Relaxed structures from a DFT study of C on Si's site near the interface of nitrided SiO2 on 4H-SiC(11-20)

They can include metastable forms and reference structures, such as a clean host or a free molecule. Learned potentials proposed many of the starting structures, and made any amorphous part.

A periodic cell (C69H4N12O60Si106, charge -1, net moment 1 μB), relaxed in HSE06:
251
Lattice="10.6618 0 0 0 10.0772 0 0.2082 1.0451 27.3764" pbc="T T T"
Si 2.634 0.17 0.641
C 2.721 2.131 0.597
Si 0.951 2.887 0.686
Si 9.954 5.389 0.719
Si 6.192 7.814 0.746
C 6.304 9.688 0.727
Si 8.015 0.402 0.76
Si 6.262 2.852 0.815
Si 4.585 5.284 0.818
N 7.848 2.15 0.936
N 0.877 4.647 0.896
N 6.207 4.603 0.923
N 4.619 7.036 0.94
N 10.02 7.134 0.933
Si 0.945 7.838 0.85
N 1.011 9.601 0.893
C 8.932 4.665 2.144
Si 0.079 0.236 2.213
Si 5.379 0.261 2.228
C 0.042 2.129 2.169
Si 3.582 2.745 2.234
Si 8.909 2.774 2.208
C 3.579 4.639 2.25
Si 7.162 5.282 2.226
C 7.206 7.168 2.17
Si 8.986 7.793 2.22
C 3.622 9.657 2.152
C 8.969 9.696 2.176
C 5.344 2.143 2.268
Si 1.815 5.271 2.258
C 1.872 7.15 2.311
Si 3.642 7.75 2.251
Si 2.725 0.217 3.738
C 2.694 2.117 3.748
C 6.292 9.689 3.741
Si 8.079 0.234 3.758
C 8.063 2.136 3.767
Si 0.921 2.747 3.768
Si 6.276 2.766 3.783
C 0.937 4.655 3.796
C 6.28 4.657 3.775
Si 4.491 5.278 3.789
Si 9.82 5.281 3.757
C 4.508 7.175 3.789
C 9.825 7.178 3.779
Si 6.288 7.795 3.75
C 0.945 9.682 3.765
Si 0.944 7.799 3.863
Si 5.407 0.243 5.283
C 0.06 2.083 5.307
C 5.38 2.14 5.299
Si 8.947 2.739 5.304
Si 3.597 2.761 5.292
C 8.939 4.618 5.274
C 3.59 4.659 5.309
Si 7.176 5.284 5.301
C 7.154 7.173 5.263
Si 3.626 7.814 5.327
Si 8.947 7.764 5.336
C 3.639 9.696 5.27
C 8.951 9.666 5.289
Si 0.08 10.242 5.327
Si 1.805 5.323 5.353
C 1.816 7.271 5.482
C 2.717 2.124 6.824
C 8.046 2.12 6.831
Si 0.943 2.75 6.821
Si 6.279 2.762 6.827
C 0.916 4.63 6.827
C 6.28 4.646 6.83
Si 4.508 5.286 6.829
Si 9.803 5.311 6.819
C 9.692 7.104 6.824
C 4.527 7.176 6.833
Si 6.295 7.79 6.815
C 1.395 7.957 6.826
C 1.034 9.492 6.831
C 6.288 9.684 6.816
Si 2.745 10.298 6.817
Si 8.067 10.302 6.821
C 1.815 7.273 8.168
C 0.063 2.081 8.335
Si 1.809 5.327 8.298
Si 3.622 7.816 8.336
Si 8.945 7.761 8.309
Si 0.08 10.24 8.335
Si 5.401 10.325 8.344
C 5.38 2.142 8.352
Si 8.946 2.734 8.358
Si 3.602 2.769 8.355
C 8.939 4.613 8.361
C 3.593 4.666 8.351
Si 7.176 5.281 8.354
C 7.149 7.17 8.365
C 3.636 9.699 8.36
C 8.951 9.664 8.352
Si 0.945 7.798 9.79
C 2.715 2.134 9.9
C 8.043 2.12 9.899
Si 0.937 2.748 9.864
Si 6.271 2.761 9.876
C 6.269 4.647 9.887
C 0.944 4.652 9.856
Si 4.496 5.284 9.876
Si 9.824 5.271 9.871
C 4.5 7.177 9.89
C 9.837 7.162 9.864
Si 6.276 7.797 9.87
C 0.956 9.678 9.908
C 6.285 9.686 9.873
Si 2.73 10.315 9.888
Si 8.066 10.304 9.878
C 1.848 7.169 11.336
C 5.382 2.144 11.408
C 10.706 2.128 11.41
Si 8.92 2.742 11.434
Si 3.595 2.764 11.434
C 8.923 4.635 11.425
C 3.618 4.654 11.414
Si 1.833 5.264 11.383
Si 7.151 5.284 11.412
C 7.179 7.179 11.397
Si 3.626 7.796 11.415
Si 8.969 7.792 11.387
C 3.615 9.694 11.437
C 8.947 9.685 11.423
Si 5.403 10.321 11.392
Si 10.721 10.305 11.442
C 0.929 4.62 12.936
Si 9.844 5.28 12.921
C 9.893 7.165 12.921
Si 0.996 7.784 12.901
Si 6.325 7.793 12.944
C 6.3 9.69 12.934
C 2.665 2.141 13.015
C 8.02 2.122 13.018
Si 0.89 2.717 12.971
Si 6.25 2.767 12.954
C 6.266 4.658 12.996
Si 4.48 5.287 12.964
C 4.557 7.169 12.988
C 0.955 9.673 13.048
Si 2.708 10.334 12.972
Si 8.078 10.294 12.98
N 5.22 2.14 14.233
N 2.017 7.1 14.167
N 7.332 7.135 14.245
N 10.577 1.999 14.289
N 3.489 4.623 14.281
N 9.017 9.574 14.322
Si 5.346 10.455 14.34
Si 3.64 2.873 14.436
Si 1.881 5.37 14.356
Si 7.247 5.381 14.431
Si 3.583 7.82 14.434
Si 8.945 7.812 14.391
Si 8.998 2.763 14.5
C 9.003 4.667 14.518
C 3.65 9.685 14.45
Si 10.602 10.325 14.53
H 3.14 10.039 15.354
O 6.33 10.12 15.571
O 0.925 5.168 15.685
O 9.648 7.114 15.71
H 8.43 2.274 15.776
O 6.468 4.944 15.784
Si 9.988 5.508 15.874
O 4.136 7.327 15.886
O 3.145 2.53 15.973
O 0.438 9.918 16.068
O 4.151 4.683 17.1
Si 6.364 10.015 17.148
Si 5.73 5.057 17.192
Si 3.331 3.324 17.385
O 9.565 5.084 17.383
Si 4.607 7.596 17.399
O 5.102 9.12 17.601
O 7.73 9.329 17.602
O 5.814 6.571 17.734
Si 0.523 9.978 17.698
O 6.394 1.409 17.766
O 0.413 1.443 18.134
O 1.907 3.574 18.08
O 6.397 4.006 18.217
O 1.928 9.414 18.272
O 4.216 2.513 18.485
O 3.412 7.331 18.454
O 10.051 9.172 18.545
Si 5.821 2.576 18.689
Si 0.944 2.671 19.014
Si 9.877 5.036 18.961
Si 8.506 9.297 19.006
O 0.442 6.035 19.325
Si 2.732 8.495 19.338
O 10.309 3.545 19.41
O 7.894 8.04 19.81
O 8.62 5.511 19.877
O 8.25 10.604 19.94
O 3.93 9.295 20.066
O 6.299 2.351 20.199
O 1.776 2.192 20.311
O 1.787 7.89 20.507
Si 0.659 6.773 20.751
Si 8.433 6.867 20.763
Si 7.19 1.229 20.95
O 9.9 7.392 21.232
O 6.127 10.174 21.438
Si 4.549 9.788 21.468
O 3.732 1.049 21.811
Si 2.337 1.842 21.771
O 1.024 5.705 21.916
O 7.465 6.62 22.022
O 8.031 1.992 22.108
O 1.191 0.959 22.506
O 4.308 8.612 22.548
O 2.656 3.159 22.659
O 9.665 4.128 22.668
Si 8.306 3.289 23.048
O 6.989 4.238 22.953
Si 10.832 5.159 23.185
Si 6.84 5.818 23.3
O 5.306 6.336 23.555
Si 4.933 7.908 23.858
O 10.184 6.373 23.999
O 6.388 8.546 24.077
Si 1.015 10.844 24.104
Si 2.316 3.392 24.224
O 1.196 4.536 24.253
O 10.12 10.748 24.444
O 8.554 2.786 24.569
O 1.867 9.58 24.593
O 7.699 6.002 24.667
O 1.647 2.06 24.839
O 7.553 10.526 25.031
O 3.59 3.755 25.125
Si 9.102 6.672 25.144
O 3.99 8.246 25.138
O 8.877 8.268 25.071
Si 8.878 1.344 25.214
Si 7.422 8.941 25.228
Si 2.841 9.179 25.823
O 9.547 6.14 26.601
O 6.888 8.408 26.643
O 3.386 10.506 26.638
Si 4.04 3.996 26.661
O 9.154 1.335 26.794
H 0.422 3.63 26.821
O 5.591 3.477 26.858
O 4.112 5.621 26.879
O 1.922 8.369 26.876
H 5.973 11.082 27.215

A periodic cell (C137H8N24O120Si213), relaxed in HSE06:
502
Lattice="10.6618 10.0772 0 -10.6618 10.0772 0 0.2082 1.0451 27.3764" pbc="T T T"
Si -8.028 10.246 0.623
Si 2.635 10.247 0.627
C -7.939 12.208 0.589
C 2.722 12.207 0.59
Si 0.952 2.888 0.668
Si -0.705 5.391 0.704
Si -4.46 7.815 0.737
Si 6.192 7.817 0.741
C -4.358 9.689 0.724
C 6.301 9.691 0.727
Si -2.648 10.483 0.745
Si 8.012 10.483 0.748
Si 0.949 12.957 0.666
Si -0.712 15.464 0.702
Si 4.585 5.284 0.811
Si 0.949 7.84 0.832
Si -4.401 12.931 0.808
Si 6.262 12.93 0.809
Si 4.592 15.36 0.807
Si 0.94 17.919 0.796
N -4.45 4.603 0.925
N 0.879 4.649 0.888
N -6.029 7.033 0.935
N 4.623 7.035 0.948
N -0.638 7.137 0.931
N -9.655 9.604 0.878
N 1.011 9.601 0.887
N -2.817 12.229 0.936
N 7.847 12.229 0.939
N -4.455 14.681 0.925
N 0.872 14.718 0.877
N -0.647 17.212 0.926
C -1.725 4.67 2.141
C -7.041 9.656 2.147
C -1.731 14.744 2.141
Si 0.076 0.24 2.193
C 0.04 2.132 2.156
Si -1.751 2.779 2.197
C 3.578 4.639 2.246
Si -3.495 5.284 2.219
Si 1.818 5.275 2.241
C -3.448 7.17 2.172
C 7.199 7.171 2.178
Si -7.006 7.748 2.232
Si -1.675 7.8 2.201
Si 3.644 7.752 2.245
C -1.699 9.701 2.171
C 3.62 9.657 2.15
C 8.963 9.701 2.174
Si -5.285 10.338 2.22
Si 0.074 10.314 2.195
Si 5.375 10.34 2.222
C 0.037 12.202 2.154
Si -7.082 12.82 2.223
Si 3.581 12.819 2.223
Si -1.754 12.853 2.196
C 3.582 14.716 2.243
Si 1.818 15.344 2.225
Si -3.502 15.361 2.22
C 1.882 17.226 2.24
Si -1.682 17.874 2.203
C 1.877 7.153 2.296
C -5.319 12.22 2.267
C 5.344 12.222 2.268
Si 0.918 2.76 3.744
Si -0.839 5.291 3.739
C -4.372 9.689 3.745
C 6.285 9.689 3.745
Si -7.943 10.295 3.725
Si -2.591 10.324 3.746
Si 2.717 10.29 3.726
Si 8.068 10.326 3.748
C -7.973 12.196 3.743
C 2.691 12.187 3.74
Si 0.916 12.813 3.743
Si -0.84 15.354 3.738
C -4.371 4.661 3.778
C 0.935 4.66 3.781
Si 4.486 5.276 3.783
C -6.127 7.17 3.788
C -0.83 7.188 3.763
C 4.489 7.175 3.808
Si -4.341 7.796 3.755
Si 0.945 7.802 3.83
Si 6.285 7.797 3.758
C -9.722 9.684 3.755
C 0.937 9.686 3.757
C -2.601 12.226 3.766
C 8.064 12.232 3.769
Si -4.393 12.845 3.778
Si 6.271 12.845 3.78
C -4.384 14.739 3.776
C 0.932 14.71 3.766
Si 4.499 15.346 3.781
C -0.827 17.256 3.764
Si 0.961 17.867 3.768
Si 0.059 0.237 5.291
C 0.047 2.13 5.285
Si -1.719 2.771 5.303
C -1.711 4.668 5.291
C 3.588 4.658 5.305
Si -3.486 5.285 5.305
Si 1.805 5.308 5.331
C -3.445 7.178 5.303
C 7.178 7.173 5.285
Si -7.034 7.793 5.301
Si -1.656 7.808 5.313
Si 3.58 7.803 5.338
C -7.047 9.683 5.272
C -1.717 9.688 5.285
C 3.615 9.684 5.274
C 8.945 9.686 5.285
Si -5.27 10.318 5.28
Si 0.069 10.265 5.311
Si 5.391 10.314 5.283
C -5.289 12.215 5.297
C 0.054 12.175 5.299
C 5.377 12.208 5.299
Si -7.072 12.837 5.285
Si -1.72 12.824 5.302
Si 3.593 12.811 5.287
C -1.721 14.717 5.281
C 3.603 14.705 5.303
Si 1.828 15.343 5.294
Si -3.496 15.356 5.3
C 1.849 17.241 5.295
Si -1.711 17.874 5.294
C 1.736 7.244 5.48
Si 0.939 2.746 6.82
C -4.384 4.647 6.829
C 0.941 4.621 6.827
Si -0.787 5.315 6.819
Si 4.496 5.284 6.829
C -6.145 7.168 6.832
C -0.611 7.246 6.824
C 4.511 7.176 6.832
Si -4.368 7.8 6.815
C 0.954 7.799 6.825
Si 6.282 7.799 6.816
C 0.949 9.469 6.83
C -9.714 9.682 6.83
C -4.384 9.688 6.815
C 6.279 9.686 6.815
Si -7.939 10.315 6.816
Si -2.608 10.316 6.82
Si 2.7 10.263 6.817
Si 8.055 10.321 6.82
C -7.948 12.207 6.824
C -2.621 12.208 6.831
C 2.696 12.173 6.824
C 8.047 12.216 6.831
Si -4.396 12.838 6.826
Si 0.939 12.823 6.82
Si 6.269 12.837 6.826
C -4.391 14.726 6.83
C 0.942 14.713 6.826
Si 4.501 15.348 6.829
Si -0.829 15.35 6.818
C -0.821 17.245 6.823
Si 0.954 17.869 6.823
C 1.735 7.246 8.169
C -1.71 4.663 8.344
Si 1.809 5.312 8.319
C -3.447 7.175 8.324
C 7.175 7.17 8.341
Si -1.657 7.804 8.333
Si 3.574 7.806 8.324
Si -5.276 10.322 8.346
Si 5.385 10.318 8.344
C 0.058 12.173 8.34
C 1.847 17.243 8.349
C 0.05 2.129 8.355
Si -1.72 2.767 8.359
C 3.591 4.665 8.354
Si -3.485 5.283 8.351
Si -7.04 7.795 8.36
C -7.05 9.686 8.355
C -1.716 9.685 8.355
C 3.611 9.687 8.355
C 8.945 9.684 8.354
Si 0.069 10.263 8.351
C -5.29 12.218 8.352
C 5.377 12.21 8.351
Si -7.066 12.845 8.36
Si -1.721 12.819 8.361
Si 3.598 12.819 8.358
C -1.72 14.712 8.353
C 3.606 14.712 8.355
Si 1.833 15.347 8.354
Si -3.495 15.354 8.356
Si -1.713 17.871 8.351
Si 0.058 20.391 8.369
Si 0.946 7.802 9.823
Si 0.934 2.761 9.886
C -4.383 4.652 9.883
C 0.941 4.658 9.87
Si -0.835 5.282 9.888
Si 4.491 5.283 9.88
C -6.134 7.173 9.887
C -0.819 7.173 9.88
C 4.482 7.178 9.87
Si -4.353 7.799 9.863
Si 6.273 7.799 9.862
C -9.712 9.681 9.914
C -4.379 9.687 9.868
C 0.948 9.682 9.914
C 6.278 9.687 9.869
Si -7.938 10.316 9.898
Si -2.603 10.317 9.889
Si 2.723 10.311 9.898
Si 8.056 10.319 9.887
C -7.952 12.213 9.903
C -2.62 12.21 9.9
C 2.712 12.205 9.906
C 8.043 12.216 9.896
Si -4.397 12.84 9.881
Si 0.932 12.814 9.887
Si 6.267 12.84 9.878
C -4.394 14.729 9.886
C 0.937 14.707 9.883
Si -0.836 15.345 9.889
Si 4.504 15.352 9.882
C -0.817 17.242 9.877
Si 0.96 17.868 9.879
C 1.854 7.173 11.35
C 0.042 2.131 11.42
Si -1.741 2.747 11.445
C -1.736 4.641 11.428
C 3.619 4.655 11.415
Si -3.508 5.286 11.421
Si 1.836 5.268 11.399
C -3.476 7.181 11.396
C 7.172 7.181 11.389
Si -7.021 7.795 11.43
Si -1.693 7.8 11.406
Si 3.63 7.799 11.421
C -7.046 9.693 11.439
C -1.72 9.691 11.427
C 3.614 9.694 11.439
C 8.942 9.691 11.425
Si -5.26 10.321 11.399
Si 5.4 10.323 11.398
C -5.28 12.222 11.408
C 0.04 12.202 11.423
C 5.383 12.224 11.407
Si -7.069 12.841 11.442
Si -1.743 12.821 11.448
Si 3.594 12.839 11.443
C -1.74 14.716 11.43
C 3.622 14.731 11.418
Si 1.835 15.338 11.41
Si -3.513 15.362 11.421
C 1.859 17.246 11.394
Si -1.698 17.875 11.403
Si 0.056 10.307 11.461
Si 0.058 20.386 11.461
C 0.931 4.624 12.944
Si -0.815 5.284 12.933
C -0.765 7.169 12.927
Si 0.999 7.788 12.919
Si 6.322 7.796 12.947
C -4.363 9.691 12.936
C 6.298 9.692 12.934
Si -0.817 15.36 12.936
C -0.769 17.246 12.929
Si 1.001 17.864 12.945
Si 0.89 2.719 12.985
Si 4.481 5.288 12.971
C -6.101 7.17 12.996
C 4.557 7.171 12.985
Si -4.335 7.796 12.951
Si -7.953 10.336 12.983
Si -2.586 10.298 12.993
Si 2.708 10.336 12.982
Si 8.075 10.299 12.991
C -7.996 12.22 13.018
C -2.643 12.202 13.023
C 2.665 12.22 13.021
C 8.02 12.204 13.02
Si -4.412 12.846 12.96
Si 0.889 12.794 12.987
Si 6.251 12.847 12.959
C -4.396 14.736 12.996
C 0.93 14.699 12.953
C 6.268 14.737 12.997
Si 4.483 15.365 12.976
C 0.954 9.675 13.055
C 0.954 19.753 13.06
N -3.326 7.137 14.242
N 2.021 7.102 14.175
N -5.441 12.217 14.231
N 5.221 12.218 14.231
N -3.331 17.214 14.24
N 2.019 17.18 14.207
N -0.087 2.003 14.295
N 3.49 4.625 14.281
N -1.645 9.576 14.324
N 9.016 9.577 14.323
Si 5.348 10.457 14.349
N -0.088 12.077 14.297
N 3.49 14.701 14.285
Si -3.414 5.382 14.44
Si 1.883 5.372 14.368
Si -1.716 7.815 14.403
Si 3.588 7.822 14.442
Si -5.313 10.456 14.351
Si -7.02 12.952 14.445
Si 3.642 12.951 14.448
Si 1.882 15.448 14.381
Si -3.418 15.459 14.439
Si -1.721 17.893 14.403
Si -1.666 2.768 14.51
C -1.658 4.671 14.522
Si -7.071 7.821 14.455
C -7.01 9.686 14.457
C 3.652 9.686 14.454
Si -0.059 10.327 14.546
Si -1.666 12.842 14.512
C -1.661 14.746 14.524
Si -0.061 20.408 14.546
H -7.519 10.041 15.362
H 3.143 10.038 15.36
O -4.323 10.118 15.571
O 6.34 10.121 15.569
O 0.924 5.169 15.689
O -1.011 7.115 15.713
O 0.918 15.239 15.698
O -1.016 17.191 15.713
O -4.197 4.947 15.785
H -2.24 12.35 15.782
H 8.42 12.353 15.779
O -4.2 15.022 15.783
Si -0.674 5.509 15.887
O -6.496 7.326 15.889
O 4.15 7.322 15.881
Si -0.679 15.585 15.89
O -7.515 12.606 15.974
O 3.148 12.606 15.979
O 0.442 9.912 16.07
O 0.438 19.994 16.071
O 4.152 4.683 17.097
O 4.155 14.758 17.101
Si -4.286 10.018 17.152
Si 6.37 10.014 17.15
Si -4.932 15.134 17.199
Si 5.734 15.132 17.202
O -1.103 5.08 17.386
Si -6.04 7.596 17.412
Si 4.611 7.596 17.401
Si -7.329 13.402 17.391
Si 3.335 13.401 17.397
O -1.111 15.159 17.39
O -5.546 9.121 17.604
O 5.103 9.122 17.59
O -2.917 9.335 17.598
O 7.735 9.326 17.599
O -4.837 6.567 17.744
O 5.818 6.572 17.735
Si 0.528 9.979 17.706
Si 0.525 20.053 17.706
O -4.263 11.492 17.758
O 6.396 11.486 17.761
O 0.411 1.443 18.131
O 1.904 3.575 18.069
O 0.41 11.525 18.122
O 1.908 13.651 18.08
O -4.261 14.083 18.218
O 6.405 14.078 18.216
O -8.729 9.414 18.27
O 1.938 9.424 18.272
O 3.408 7.332 18.442
O 3.416 17.408 18.45
O -6.443 12.59 18.485
O 4.221 12.59 18.491
O -0.608 19.242 18.544
O -0.602 9.169 18.55
Si 5.827 12.65 18.694
Si -4.837 12.653 18.691
Si 0.945 2.672 19.009
Si -0.787 5.034 18.967
Si -2.149 9.296 19.009
Si 8.509 9.292 19.007
Si 0.942 12.747 19.011
Si -0.792 15.109 18.97
O 0.44 6.037 19.32
Si -7.928 8.493 19.338
Si 2.738 8.496 19.336
O 0.436 16.11 19.324
O -0.351 3.544 19.41
O -0.356 13.618 19.409
O -2.767 8.037 19.805
O -2.769 18.111 19.806
O -2.044 5.507 19.88
O -2.409 10.602 19.941
O 8.255 10.599 19.938
O -2.048 15.581 19.886
O -6.729 9.292 20.063
O 3.944 9.284 20.061
O -4.36 12.424 20.199
O 6.306 12.422 20.201
O -8.87 12.273 20.296
O 1.775 12.26 20.302
O 1.788 7.894 20.501
O 1.786 17.965 20.503
Si 0.66 6.777 20.745
Si 0.657 16.849 20.75
Si -2.227 6.866 20.762
Si -2.23 16.942 20.765
Si -3.47 11.302 20.952
Si 7.198 11.3 20.952
O -0.76 7.393 21.23
O -0.763 17.467 21.234
O -4.534 10.171 21.439
O 6.135 10.168 21.442
Si -6.112 9.783 21.467
Si 4.556 9.784 21.464
O -6.938 11.115 21.817
O 3.736 11.124 21.799
Si -8.321 11.925 21.758
Si 2.342 11.913 21.76
O 1.03 5.706 21.907
O 1.025 15.779 21.913
O -3.193 6.621 22.024
O -3.199 16.7 22.026
O -2.63 12.062 22.112
O 8.041 12.061 22.109
O -6.348 8.604 22.544
O 1.195 11.031 22.5
O -9.49 11.064 22.489
O 4.308 8.615 22.55
O -7.994 13.241 22.647
O 2.659 13.231 22.648
O -0.986 4.124 22.667
O -0.997 14.201 22.666
Si -2.345 3.284 23.044
Si -2.357 13.364 23.044
O -3.675 14.311 22.95
O 6.999 14.309 22.954
Si 0.18 5.159 23.176
Si 0.172 15.23 23.179
Si -3.816 5.811 23.295
Si -3.826 15.89 23.294
O -5.35 6.327 23.557
O 5.304 6.332 23.555
Si -5.721 7.899 23.849
Si 4.935 7.904 23.852
O -0.47 6.371 23.995
O -0.475 16.442 24
O -4.269 8.541 24.08
O 6.389 8.543 24.082
Si 1.018 10.842 24.095
Si -9.642 10.856 24.084
Si 2.323 3.397 24.209
O 1.209 4.545 24.247
Si 2.318 13.464 24.211
O 1.196 14.605 24.25
O -0.537 10.749 24.444
O -8.762 9.6 24.544
O 10.134 10.733 24.457
O 1.865 9.575 24.59
O -2.11 12.865 24.57
O 8.567 12.857 24.567
O -2.96 6 24.667
O -2.969 16.074 24.666
O -9.013 12.145 24.831
O 1.658 12.13 24.835
O -3.105 10.524 25.041
O 7.56 10.522 25.043
Si -1.556 6.669 25.131
O -6.662 8.238 25.136
O 3.996 8.241 25.14
O -1.774 8.266 25.068
O -7.065 13.831 25.118
O 3.592 13.83 25.118
Si -1.565 16.74 25.133
O -1.782 18.337 25.076
Si -3.23 8.937 25.221
Si 7.426 8.935 25.225
Si -1.781 11.422 25.206
Si 8.888 11.415 25.209
Si -7.818 9.182 25.785
Si 2.844 9.174 25.809
O -1.116 6.14 26.597
O -3.751 8.404 26.647
O 6.896 8.406 26.649
O -7.275 10.494 26.635
O 3.389 10.498 26.638
Si -6.62 14.074 26.647
Si 4.042 14.072 26.647
O -1.128 16.208 26.599
H 0.421 3.633 26.806
O -1.503 11.417 26.791
O 9.159 11.415 26.795
H 0.419 13.693 26.805
O 1.888 18.455 26.813
O 4.112 5.621 26.878
O 1.928 8.364 26.869
O -5.07 13.554 26.857
O 5.592 13.553 26.858
O 4.115 15.697 26.876
H -4.69 11.078 27.211
H 5.97 11.081 27.213
